Relaxed structures from a DFT study of Ge on Sn's site in free-standing monolayer 1T-SnS2

They can include metastable forms and reference structures, such as a clean host or a free molecule. Learned potentials proposed many of the starting structures, and made any amorphous part.

A slab (GeS72Sn35, charge +1, net moment 1 μB), relaxed in rev-vdW-DF2:
108
Lattice="22.0974 0 0 -11.0487 19.1369 0 0 0 19" pbc="T T F"
S 1.732 1.001 8.035
S 20.358 1.001 8.049
S 5.502 1.057 7.994
S 9.206 1.063 8.017
S 12.899 1.063 8.032
S 16.596 1.058 8.023
S -0.007 4.243 8.001
S 3.667 4.237 7.993
S 18.424 4.233 8.016
S 7.37 4.255 8.007
S 11.054 4.256 8.029
S 14.732 4.252 8.03
S -1.846 7.434 8.015
S 1.838 7.437 8.008
S 5.523 7.44 8.016
S 9.213 7.443 8.028
S 12.89 7.442 8.036
S 16.573 7.436 8.03
S -3.689 10.628 8.021
S -0.001 10.629 8.013
S 3.688 10.633 8.02
S 7.37 10.639 8.03
S 11.049 10.632 8.028
S 14.726 10.635 8.03
S -5.534 13.822 8.015
S -1.844 13.822 8.013
S 1.849 13.826 8.02
S 5.533 13.829 8.029
S 9.214 13.845 8.023
S 12.877 13.842 8.016
S -7.378 17.01 8.001
S -3.689 17.01 8.008
S 0.005 17.014 8.022
S 3.695 17.014 8.031
S 7.374 17.014 8.025
S 11.042 17.132 8.053
Ge -0.001 0.001 9.489
Sn 3.644 -0.001 9.473
Sn 7.349 -0.002 9.491
Sn 11.049 -0.001 9.513
Sn 14.747 -0.001 9.518
Sn 18.452 0.001 9.505
Sn -1.823 3.157 9.492
Sn 1.821 3.156 9.473
Sn 5.514 3.184 9.468
Sn 9.204 3.187 9.504
Sn 12.893 3.187 9.519
Sn 16.581 3.184 9.502
Sn -3.675 6.364 9.509
Sn 0 6.369 9.495
Sn 3.673 6.366 9.49
Sn 7.362 6.377 9.503
Sn 11.048 6.378 9.526
Sn 14.733 6.376 9.521
Sn -5.525 9.568 9.516
Sn -1.841 9.565 9.501
Sn 1.841 9.565 9.498
Sn 5.523 9.568 9.511
Sn 9.206 9.572 9.517
Sn 12.888 9.572 9.52
Sn -7.376 12.773 9.507
Sn -3.686 12.761 9.5
Sn 0 12.758 9.495
Sn 3.684 12.759 9.511
Sn 7.372 12.77 9.517
Sn 11.047 12.768 9.501
Sn -1.845 15.948 9.499
Sn 1.843 15.948 9.513
Sn -9.227 15.981 9.493
Sn -5.534 15.953 9.495
Sn 5.531 15.95 9.524
Sn 9.224 15.978 9.511
S 0.003 2.002 10.931
S -9.312 18.139 10.932
S 9.317 18.14 10.947
S 3.668 2.118 10.962
S 7.346 2.122 10.975
S 11.043 2.123 10.997
S 14.744 2.124 11
S 18.43 2.122 10.987
S -1.826 5.288 10.984
S 1.83 5.283 10.972
S 5.511 5.301 10.974
S 9.196 5.309 10.995
S 12.892 5.312 11.007
S 16.583 5.307 10.997
S -3.676 8.498 10.993
S 0 8.496 10.984
S 3.675 8.492 10.983
S 7.36 8.502 10.995
S 11.046 8.509 11.005
S 14.733 8.507 11.003
S -5.528 11.705 10.992
S -1.843 11.694 10.986
S 1.836 11.691 10.988
S 5.525 11.699 10.996
S 9.211 11.705 10.998
S 12.887 11.708 10.996
S -7.382 14.912 10.984
S -3.691 14.889 10.983
S -0.006 14.881 10.989
S 3.684 14.884 11
S 7.383 14.904 11.001
S 11.053 14.9 10.989
S -5.558 18.08 10.972
S -1.857 18.073 10.985
S 1.848 18.072 10.998
S 5.557 18.078 11.001

A slab (GeS72Sn35), relaxed in rev-vdW-DF2:
108
Lattice="22.0974 0 0 -11.0487 19.1369 0 0 0 19" pbc="T T F"
S 5.497 1.057 8.012
S 9.199 1.058 8.012
S 12.899 1.058 8.013
S 16.601 1.059 8.011
S 0 4.244 8.02
S 3.663 4.232 8.013
S 7.359 4.249 8.004
S 14.739 4.25 8.006
S 18.434 4.232 8.014
S 11.049 4.25 8.003
S -1.837 7.436 8.027
S 1.837 7.437 8.025
S 5.515 7.438 8.012
S 9.205 7.444 8.002
S 12.894 7.444 8.004
S 16.583 7.438 8.016
S -3.68 10.633 8.027
S -0.001 10.63 8.03
S 3.679 10.633 8.024
S 7.364 10.642 8.011
S 11.049 10.64 8.004
S 14.734 10.642 8.014
S -5.527 13.829 8.025
S -1.843 13.822 8.029
S 1.842 13.822 8.028
S 5.527 13.828 8.023
S 9.216 13.849 8.011
S 12.882 13.849 8.011
S -7.375 17.017 8.02
S -3.69 17.01 8.023
S 0 17.008 8.024
S 3.69 17.011 8.023
S 7.374 17.016 8.018
S 1.736 1.004 8.058
S 20.363 1.003 8.057
S 11.048 17.134 8.058
Ge 0 -0.001 9.499
Sn 3.644 0.001 9.501
Sn 7.349 0.001 9.499
Sn 11.049 0 9.499
Sn 14.749 0 9.499
Sn 18.454 0.001 9.498
Sn -1.821 3.155 9.5
Sn 1.821 3.156 9.502
Sn 5.514 3.184 9.488
Sn 9.204 3.188 9.487
Sn 12.894 3.188 9.488
Sn 16.583 3.184 9.49
Sn -3.674 6.365 9.503
Sn 0 6.367 9.512
Sn 3.674 6.365 9.5
Sn 7.362 6.377 9.486
Sn 11.049 6.379 9.484
Sn 14.735 6.378 9.49
Sn -5.524 9.569 9.502
Sn -1.841 9.565 9.515
Sn 1.841 9.565 9.512
Sn 5.524 9.569 9.498
Sn 9.207 9.573 9.486
Sn 12.89 9.573 9.488
Sn -7.374 12.773 9.5
Sn -3.686 12.761 9.514
Sn 0 12.758 9.515
Sn 3.686 12.76 9.511
Sn 7.374 12.773 9.498
Sn 11.049 12.77 9.487
Sn 1.845 15.95 9.511
Sn -9.227 15.981 9.5
Sn -5.535 15.955 9.511
Sn -1.845 15.95 9.511
Sn 5.534 15.953 9.509
Sn 9.225 15.982 9.5
S 0.001 2.004 10.943
S -9.313 18.136 10.943
S 9.312 18.135 10.942
S 3.676 2.122 10.981
S 7.359 2.128 10.975
S 11.049 2.13 10.974
S 14.739 2.127 10.976
S 18.424 2.121 10.98
S -1.832 5.288 10.989
S 1.834 5.29 10.989
S 5.522 5.31 10.975
S 9.206 5.315 10.969
S 12.891 5.315 10.971
S 16.576 5.309 10.978
S -3.684 8.496 10.989
S 0.001 8.498 10.996
S 3.684 8.496 10.986
S 7.369 8.504 10.973
S 11.048 8.508 10.97
S 14.728 8.505 10.977
S -5.534 11.7 10.988
S -1.844 11.695 10.998
S 1.844 11.694 10.996
S 5.533 11.699 10.985
S 9.211 11.701 10.973
S 12.885 11.702 10.975
S -7.385 14.907 10.988
S -3.69 14.89 10.995
S 0 14.888 10.995
S 3.69 14.889 10.993
S 7.384 14.904 10.986
S 11.048 14.895 10.979
S -5.551 18.08 10.988
S -1.849 18.08 10.986
S 1.85 18.08 10.985
S 5.553 18.08 10.986

A slab (GeS72Sn35, charge -1, net moment 1 μB), relaxed in rev-vdW-DF2:
108
Lattice="22.0974 0 0 -11.0487 19.1369 0 0 0 19" pbc="T T F"
S 1.767 1.019 8.047
S 20.333 1.02 8.042
S 5.49 1.061 8.018
S 9.207 1.061 8.016
S 12.887 1.061 8.011
S 16.607 1.061 8.007
S 0.002 4.246 8.016
S 3.665 4.224 8.016
S 7.359 4.248 8.011
S 11.047 4.242 8.006
S 14.737 4.249 8.004
S 18.434 4.225 8.009
S -1.829 7.443 8.019
S 1.83 7.443 8.021
S 5.523 7.443 8.014
S 9.197 7.447 8.006
S 12.899 7.447 8.004
S 16.574 7.445 8.011
S -3.681 10.634 8.023
S 0 10.623 8.025
S 3.681 10.632 8.021
S 7.363 10.631 8.011
S 11.049 10.639 8.007
S 14.734 10.633 8.013
S -5.517 13.832 8.023
S -1.849 13.826 8.027
S 1.848 13.825 8.023
S 5.517 13.83 8.016
S 9.223 13.851 8.009
S 12.876 13.853 8.013
S -7.371 17.015 8.02
S -3.688 17 8.024
S -0.001 17.009 8.022
S 3.687 16.999 8.016
S 7.373 17.014 8.011
S 11.05 17.099 8.044
Ge 0 0 9.499
Sn 3.638 0 9.505
Sn 7.347 0 9.505
Sn 11.049 0 9.501
Sn 14.751 0 9.495
Sn 18.459 0 9.494
Sn -1.819 3.151 9.498
Sn 1.819 3.151 9.502
Sn 5.511 3.182 9.497
Sn 9.203 3.186 9.493
Sn 12.894 3.186 9.489
Sn 16.586 3.182 9.487
Sn -3.673 6.362 9.498
Sn 0 6.364 9.508
Sn 3.673 6.362 9.502
Sn 7.361 6.376 9.493
Sn 11.048 6.379 9.488
Sn 14.736 6.376 9.488
Sn -5.524 9.569 9.5
Sn -1.842 9.563 9.509
Sn 1.842 9.563 9.509
Sn 5.524 9.568 9.499
Sn 9.207 9.574 9.49
Sn 12.89 9.574 9.49
Sn -7.375 12.775 9.502
Sn -3.687 12.76 9.511
Sn 0 12.758 9.511
Sn 3.688 12.761 9.506
Sn 7.375 12.774 9.496
Sn 11.049 12.773 9.491
Sn -9.23 15.987 9.501
Sn -5.537 15.955 9.512
Sn -1.846 15.95 9.512
Sn 1.846 15.95 9.507
Sn 5.537 15.955 9.502
Sn 9.23 15.986 9.496
S -0.002 2.038 10.955
S 3.676 2.123 10.988
S 7.362 2.138 10.984
S 11.05 2.129 10.978
S 14.737 2.137 10.976
S 18.42 2.122 10.979
S -1.827 5.284 10.986
S 1.826 5.285 10.989
S 5.532 5.307 10.983
S 9.2 5.312 10.976
S 12.898 5.311 10.973
S 16.566 5.305 10.977
S -3.685 8.505 10.986
S 0 8.498 10.992
S 3.685 8.506 10.987
S 7.368 8.505 10.978
S 11.048 8.514 10.974
S 14.729 8.503 10.977
S -5.526 11.692 10.988
S -1.849 11.689 10.995
S 1.851 11.69 10.992
S 5.526 11.694 10.984
S 9.218 11.694 10.978
S 12.877 11.693 10.98
S -7.386 14.913 10.99
S -3.689 14.888 10.996
S 0.002 14.895 10.994
S 3.69 14.888 10.988
S 7.385 14.913 10.983
S 11.047 14.891 10.983
S -9.285 18.117 10.957
S -5.559 18.076 10.992
S -1.839 18.076 10.99
S 1.842 18.076 10.985
S 5.559 18.076 10.982
S 9.282 18.118 10.951

A slab (GeS72Sn35, charge -2), relaxed in rev-vdW-DF2:
108
Lattice="22.0974 0 0 -11.0487 19.1369 0 0 0 19" pbc="T T F"
S 1.83 1.057 8.018
S 5.491 1.064 8.018
S 9.215 1.066 8.02
S 12.882 1.066 8.02
S 16.606 1.064 8.017
S 20.267 1.058 8.017
S 3.666 4.225 8.017
S 11.049 4.238 8.02
S 18.431 4.224 8.016
S 0 4.253 8.008
S 7.361 4.251 8.02
S 14.736 4.25 8.019
S -1.824 7.45 8.012
S 5.53 7.448 8.019
S 9.194 7.45 8.02
S 12.902 7.45 8.018
S 16.567 7.448 8.016
S 1.825 7.45 8.015
S -3.683 10.633 8.016
S 0.001 10.619 8.019
S 3.683 10.632 8.02
S 7.363 10.624 8.019
S 11.048 10.637 8.018
S 14.733 10.624 8.016
S -5.509 13.833 8.013
S -1.853 13.829 8.019
S 1.853 13.828 8.02
S 5.508 13.832 8.016
S 9.223 13.851 8.016
S 12.873 13.851 8.015
S -7.366 17.012 8.008
S -3.685 16.993 8.015
S 0 17.012 8.02
S 3.685 16.993 8.015
S 7.366 17.011 8.009
S 11.048 17.024 8.017
Ge 0 0.001 9.494
Sn 3.63 0.001 9.5
Sn 7.342 0.001 9.502
Sn 11.048 0.001 9.504
Sn 14.754 0.001 9.503
Sn 18.467 0.001 9.5
Sn -1.815 3.145 9.499
Sn 1.815 3.145 9.5
Sn 5.506 3.179 9.502
Sn 9.2 3.186 9.506
Sn 12.897 3.186 9.505
Sn 16.591 3.18 9.501
Sn -3.671 6.359 9.499
Sn 0 6.358 9.502
Sn 3.671 6.36 9.502
Sn 7.358 6.376 9.505
Sn 11.048 6.379 9.503
Sn 14.739 6.376 9.503
Sn -5.524 9.569 9.499
Sn -1.842 9.561 9.5
Sn 1.842 9.561 9.505
Sn 5.524 9.569 9.503
Sn 9.207 9.577 9.504
Sn 12.89 9.577 9.502
Sn -7.377 12.778 9.499
Sn -3.69 12.763 9.503
Sn 0 12.759 9.505
Sn 3.69 12.762 9.506
Sn 7.377 12.779 9.502
Sn 11.049 12.78 9.5
Sn -9.234 15.994 9.498
Sn -5.543 15.959 9.501
Sn -1.849 15.953 9.506
Sn 1.848 15.953 9.504
Sn 5.543 15.959 9.504
Sn 9.234 15.994 9.499
S -0.001 2.11 10.978
S 3.68 2.126 10.992
S 7.362 2.145 10.992
S 11.049 2.126 10.99
S 14.735 2.146 10.991
S 18.417 2.127 10.991
S -1.825 5.286 10.984
S 1.824 5.286 10.985
S 5.538 5.305 10.991
S 9.196 5.31 10.989
S 12.902 5.31 10.989
S 16.559 5.306 10.989
S -3.686 8.513 10.984
S -0.001 8.499 10.987
S 3.685 8.513 10.987
S 7.365 8.507 10.988
S 11.049 8.52 10.988
S 14.732 8.507 10.986
S -5.52 11.689 10.985
S -1.855 11.687 10.987
S 1.854 11.687 10.989
S 5.52 11.689 10.988
S 9.225 11.689 10.99
S 12.873 11.689 10.988
S -7.384 14.914 10.984
S -3.69 14.888 10.988
S 0 14.9 10.989
S 3.689 14.888 10.989
S 7.385 14.914 10.985
S 11.049 14.887 10.99
S -9.223 18.083 10.977
S -5.56 18.075 10.986
S -1.835 18.073 10.989
S 1.834 18.073 10.989
S 5.56 18.075 10.986
S 9.223 18.082 10.976
